Relaxed structures from a DFT study of these cases:
- a layer of atomic H on the Ir(111) surface; 15.5 H atoms/nm²
- subsurface interstitial H under the Ir(111) surface
- inward diffusion of H at the Ir(111) surface
- outward diffusion of H at the Ir(111) surface
- the transition state for diffusion of H into the Ir(111) surface

They can include metastable forms, forms that only their symmetry keeps from distorting, and reference structures, such as a clean host or a free molecule. Many lattices were held, and may come from another functional. Learned potentials proposed many of the starting structures, and made any amorphous part.

A slab (9 H and 54 Ir atoms), relaxed in rev-vdW-DF2 with the first 18 atoms held:
63
Lattice="8.1915 0 0 -4.0958 7.0941 0 0 0 24.6" pbc="T T F"
Ir 1.365 0.788 5.5
Ir 4.096 0.788 5.5
Ir 6.826 0.788 5.5
Ir 0 3.153 5.5
Ir 2.731 3.153 5.5
Ir 5.461 3.153 5.5
Ir -1.365 5.518 5.5
Ir 1.365 5.518 5.5
Ir 4.096 5.518 5.5
Ir 0 0 7.73
Ir 2.731 0 7.73
Ir 5.461 0 7.73
Ir -1.365 2.365 7.73
Ir 1.365 2.365 7.73
Ir 4.096 2.365 7.73
Ir -2.73 4.729 7.73
Ir 0 4.729 7.73
Ir 2.73 4.729 7.73
Ir 0 1.573 9.937
Ir 2.728 1.574 9.938
Ir 5.464 1.574 9.938
Ir -1.365 3.941 9.937
Ir 1.365 3.941 9.937
Ir 4.096 3.943 9.937
Ir -2.732 6.308 9.934
Ir 0 6.305 9.933
Ir 2.732 6.308 9.934
Ir 1.372 0.789 12.173
Ir 4.096 0.787 12.161
Ir 6.821 0.789 12.173
Ir 0 3.151 12.164
Ir 2.732 3.151 12.159
Ir 5.459 3.151 12.159
Ir -1.36 5.515 12.157
Ir 1.36 5.515 12.157
Ir 4.096 5.511 12.17
Ir 0 0.003 14.401
Ir 2.728 0.011 14.4
Ir 5.463 0.011 14.399
Ir 1.372 2.357 14.39
Ir 4.096 2.361 14.407
Ir 6.82 2.356 14.39
Ir 0 4.728 14.38
Ir 2.738 4.735 14.383
Ir 5.455 4.735 14.384
Ir 0.001 1.64 16.619
Ir 2.696 1.609 16.648
Ir 5.496 1.608 16.648
Ir -1.396 3.94 16.561
Ir 1.396 3.941 16.561
Ir 4.095 3.954 16.591
Ir -2.689 6.277 16.622
Ir 0 6.3 16.573
Ir 2.689 6.277 16.621
H 4.096 7.091 17.524
H 4.096 0.823 17.602
H 0 4.74 17.609
H 2.44 1.841 18.214
H 5.752 1.839 18.214
H 0.001 1.897 18.204
H 4.096 3.959 18.196
H -2.455 6.159 18.207
H 2.457 6.163 18.206

A slab (9 H and 54 Ir atoms), relaxed in rev-vdW-DF2 with the first 18 atoms held:
63
Lattice="8.1915 0 0 -4.0958 7.0941 0 0 0 24.6" pbc="T T F"
Ir 1.365 0.788 5.5
Ir 4.096 0.788 5.5
Ir 6.826 0.788 5.5
Ir 0 3.153 5.5
Ir 2.731 3.153 5.5
Ir 5.461 3.153 5.5
Ir -1.365 5.518 5.5
Ir 1.365 5.518 5.5
Ir 4.096 5.518 5.5
Ir 0 0 7.73
Ir 2.731 0 7.73
Ir 5.461 0 7.73
Ir -1.365 2.365 7.73
Ir 1.365 2.365 7.73
Ir 4.096 2.365 7.73
Ir -2.73 4.729 7.73
Ir 0 4.729 7.73
Ir 2.73 4.729 7.73
Ir 0.001 1.573 9.937
Ir 2.73 1.574 9.94
Ir 5.462 1.576 9.932
Ir -1.365 3.939 9.942
Ir 1.366 3.941 9.933
Ir 4.098 3.942 9.938
Ir -2.733 6.308 9.929
Ir 0.002 6.307 9.937
Ir 2.733 6.308 9.934
Ir 1.375 0.791 12.17
Ir 4.097 0.788 12.171
Ir 6.826 0.784 12.168
Ir 0.005 3.154 12.163
Ir 2.733 3.151 12.166
Ir 5.461 3.153 12.166
Ir -1.363 5.52 12.159
Ir 1.36 5.512 12.155
Ir 4.096 5.508 12.166
Ir 2.732 0.017 14.395
Ir 5.468 0.011 14.394
Ir 8.186 0.004 14.386
Ir 1.378 2.355 14.395
Ir 4.09 2.365 14.416
Ir 6.823 2.353 14.378
Ir -0.002 4.73 14.368
Ir 2.741 4.729 14.39
Ir 5.451 4.729 14.379
Ir -1.362 3.932 16.548
Ir 1.342 3.967 16.543
Ir -0.006 1.638 16.634
Ir 5.497 1.606 16.626
Ir 4.127 3.977 16.645
Ir -2.734 6.299 16.554
Ir 0.022 6.281 16.573
Ir 2.688 6.277 16.645
Ir 2.675 1.555 16.723
H 8.121 0.025 17.576
H 4.142 0.836 17.595
H 2.826 3.144 17.616
H -1.319 5.495 17.624
H 5.742 1.832 18.195
H -0.023 1.984 18.201
H 4.443 4.144 18.21
H 2.374 6.119 18.212
H 2.324 1.315 18.265

A slab (9 H and 54 Ir atoms), relaxed in rev-vdW-DF2 with the first 18 atoms held:
63
Lattice="8.1915 0 0 -4.0958 7.0941 0 0 0 24.6" pbc="T T F"
Ir 1.365 0.788 5.5
Ir 4.096 0.788 5.5
Ir 6.826 0.788 5.5
Ir 0 3.153 5.5
Ir 2.731 3.153 5.5
Ir 5.461 3.153 5.5
Ir -1.365 5.518 5.5
Ir 1.365 5.518 5.5
Ir 4.096 5.518 5.5
Ir 0 0 7.73
Ir 2.731 0 7.73
Ir 5.461 0 7.73
Ir -1.365 2.365 7.73
Ir 1.365 2.365 7.73
Ir 4.096 2.365 7.73
Ir -2.73 4.729 7.73
Ir 0 4.729 7.73
Ir 2.73 4.729 7.73
Ir -0.001 1.573 9.936
Ir 2.73 1.575 9.949
Ir 5.462 1.576 9.936
Ir -1.366 3.939 9.937
Ir 1.366 3.942 9.94
Ir 4.097 3.943 9.935
Ir -2.733 6.308 9.928
Ir 0 6.306 9.93
Ir 2.731 6.309 9.934
Ir 1.373 0.788 12.17
Ir 4.104 0.783 12.173
Ir 6.828 0.786 12.175
Ir -0.001 3.151 12.162
Ir 2.734 3.154 12.166
Ir 5.46 3.157 12.164
Ir -1.361 5.517 12.151
Ir 1.358 5.516 12.158
Ir 4.097 5.511 12.168
Ir 2.728 0.013 14.394
Ir 5.474 0.009 14.413
Ir 1.372 2.357 14.377
Ir 4.093 2.356 14.4
Ir 6.811 2.355 14.39
Ir -0.005 4.728 14.371
Ir 2.732 4.738 14.38
Ir 5.451 4.734 14.384
Ir 4.083 7.093 14.402
Ir 1.35 3.946 16.528
Ir 0.026 1.643 16.607
Ir 2.681 1.61 16.647
Ir -1.362 3.945 16.556
Ir 4.074 3.935 16.58
Ir -2.743 6.308 16.586
Ir -0.01 6.271 16.571
Ir 5.453 1.653 16.696
Ir 2.703 6.245 16.752
H 4.085 0.782 17.588
H 6.768 0.771 17.599
H -1.392 5.516 17.647
H 4.14 6.243 17.799
H 0.18 1.838 18.195
H 2.455 1.788 18.224
H 5.503 2.118 18.227
H 4.031 3.891 18.184
H 2.181 5.896 18.227

A slab (9 H and 54 Ir atoms), relaxed in rev-vdW-DF2 with the first 18 atoms held:
63
Lattice="8.1915 0 0 -4.0958 7.0941 0 0 0 24.6" pbc="T T F"
Ir 1.365 0.788 5.5
Ir 4.096 0.788 5.5
Ir 6.826 0.788 5.5
Ir 0 3.153 5.5
Ir 2.731 3.153 5.5
Ir 5.461 3.153 5.5
Ir -1.365 5.518 5.5
Ir 1.365 5.518 5.5
Ir 4.096 5.518 5.5
Ir 0 0 7.73
Ir 2.731 0 7.73
Ir 5.461 0 7.73
Ir -1.365 2.365 7.73
Ir 1.365 2.365 7.73
Ir 4.096 2.365 7.73
Ir -2.73 4.729 7.73
Ir 0 4.729 7.73
Ir 2.73 4.729 7.73
Ir -0.002 1.573 9.934
Ir 5.462 1.576 9.937
Ir -1.366 3.94 9.937
Ir 1.365 3.941 9.941
Ir 4.097 3.944 9.93
Ir -2.733 6.308 9.929
Ir 0 6.307 9.929
Ir 2.731 6.309 9.935
Ir 2.731 1.576 9.951
Ir -1.36 5.517 12.149
Ir 1.372 0.789 12.17
Ir 4.101 0.782 12.173
Ir 6.829 0.786 12.174
Ir -0.001 3.152 12.162
Ir 2.741 3.157 12.164
Ir 5.458 3.157 12.162
Ir 1.356 5.516 12.157
Ir 4.098 5.512 12.167
Ir 2.722 0.016 14.394
Ir 5.475 0.008 14.41
Ir 1.376 2.363 14.371
Ir 4.095 2.35 14.409
Ir 6.806 2.356 14.386
Ir -0.004 4.728 14.374
Ir 2.732 4.739 14.381
Ir 5.452 4.733 14.382
Ir 4.08 7.089 14.4
Ir 1.348 3.944 16.53
Ir 0.012 1.642 16.566
Ir 2.671 1.614 16.649
Ir -1.361 3.942 16.562
Ir 4.083 3.939 16.573
Ir -2.746 6.315 16.588
Ir -0.02 6.277 16.557
Ir 5.481 1.641 16.729
Ir 2.714 6.262 16.788
H 4.037 0.848 17.591
H -1.411 5.498 17.645
H 6.222 0.439 17.825
H 4.127 6.394 17.827
H 0.041 1.762 18.168
H 2.405 1.824 18.216
H 5.608 2.199 18.224
H 4.063 3.904 18.177
H 2.233 5.602 18.171

A slab (9 H and 54 Ir atoms), relaxed in rev-vdW-DF2 with the first 18 atoms held:
63
Lattice="8.1915 0 0 -4.0958 7.0941 0 0 0 24.6" pbc="T T F"
Ir 1.365 0.788 5.5
Ir 4.096 0.788 5.5
Ir 6.826 0.788 5.5
Ir 0 3.153 5.5
Ir 2.731 3.153 5.5
Ir 5.461 3.153 5.5
Ir -1.365 5.518 5.5
Ir 1.365 5.518 5.5
Ir 4.096 5.518 5.5
Ir 0 0 7.73
Ir 2.731 0 7.73
Ir 5.461 0 7.73
Ir -1.365 2.365 7.73
Ir 1.365 2.365 7.73
Ir 4.096 2.365 7.73
Ir -2.73 4.729 7.73
Ir 0 4.729 7.73
Ir 2.73 4.729 7.73
Ir 0 1.573 9.937
Ir 2.73 1.574 9.946
Ir 5.463 1.576 9.932
Ir -1.366 3.941 9.935
Ir 1.364 3.941 9.938
Ir 4.097 3.942 9.941
Ir -2.732 6.308 9.928
Ir 0 6.307 9.931
Ir 2.732 6.308 9.933
Ir 1.375 0.788 12.174
Ir 4.1 0.785 12.173
Ir 6.827 0.784 12.171
Ir 0.001 3.153 12.164
Ir 2.732 3.152 12.154
Ir 5.463 3.153 12.17
Ir -1.361 5.517 12.15
Ir 1.359 5.516 12.159
Ir 4.097 5.51 12.169
Ir 2.733 0.017 14.405
Ir 5.453 0.006 14.388
Ir 1.374 2.362 14.381
Ir 4.085 2.372 14.403
Ir 6.821 2.369 14.375
Ir -0.004 4.731 14.38
Ir 2.734 4.73 14.377
Ir 5.454 4.734 14.385
Ir -4.093 7.093 14.38
H 6.815 0.756 16.049
Ir 1.353 3.96 16.529
Ir 2.694 1.62 16.644
Ir -1.375 3.949 16.564
Ir 4.096 3.962 16.589
Ir -2.729 6.304 16.572
Ir 0.009 6.278 16.592
Ir 0.05 1.668 16.719
Ir 5.422 1.662 16.725
Ir 2.697 6.205 16.76
H 4.107 0.781 17.626
H -1.347 5.515 17.649
H 4.105 7.074 17.635
H 2.464 1.832 18.218
H 4.099 3.971 18.194
H 5.685 1.896 18.285
H -0.016 1.993 18.286
H 2.355 6.124 18.321

A slab (9 H and 54 Ir atoms), relaxed in rev-vdW-DF2 with the first 18 atoms held:
63
Lattice="8.1915 0 0 -4.0958 7.0941 0 0 0 24.6" pbc="T T F"
Ir 1.365 0.788 5.5
Ir 4.096 0.788 5.5
Ir 6.826 0.788 5.5
Ir 0 3.153 5.5
Ir 2.731 3.153 5.5
Ir 5.461 3.153 5.5
Ir -1.365 5.518 5.5
Ir 1.365 5.518 5.5
Ir 4.096 5.518 5.5
Ir 0 0 7.73
Ir 2.731 0 7.73
Ir 5.461 0 7.73
Ir -1.365 2.365 7.73
Ir 1.365 2.365 7.73
Ir 4.096 2.365 7.73
Ir -2.73 4.729 7.73
Ir 0 4.729 7.73
Ir 2.73 4.729 7.73
Ir 0 1.574 9.935
Ir 5.462 1.576 9.935
Ir -1.366 3.94 9.938
Ir 1.364 3.941 9.938
Ir 4.098 3.944 9.934
Ir -2.733 6.308 9.928
Ir -0.001 6.305 9.93
Ir 2.731 6.308 9.933
Ir 2.73 1.575 9.952
Ir 1.372 0.786 12.175
Ir 4.103 0.784 12.174
Ir 6.827 0.789 12.172
Ir 0.001 3.153 12.164
Ir 2.734 3.156 12.152
Ir 5.459 3.158 12.167
Ir -1.362 5.519 12.152
Ir 1.357 5.516 12.16
Ir 4.095 5.511 12.17
Ir 2.727 0.013 14.408
Ir 5.458 0.001 14.388
Ir 1.384 2.362 14.372
Ir 4.085 2.363 14.4
Ir 6.815 2.369 14.376
Ir -0.01 4.728 14.38
Ir 2.732 4.735 14.381
Ir 5.454 4.737 14.39
Ir 4.092 7.089 14.385
H 6.82 0.684 16.131
Ir 1.343 3.956 16.528
Ir 0.055 1.667 16.635
Ir -1.37 3.935 16.569
Ir 4.097 3.936 16.583
Ir -2.752 6.315 16.593
Ir 0.007 6.271 16.584
Ir 2.688 1.607 16.651
Ir 5.434 1.651 16.717
Ir 2.702 6.173 16.854
H 4.092 0.795 17.617
H -1.391 5.508 17.639
H 4.116 6.347 17.86
H 0.036 1.748 18.237
H 2.435 1.81 18.221
H 4.097 3.875 18.186
H 5.706 1.884 18.276
H 2.186 6.191 18.363
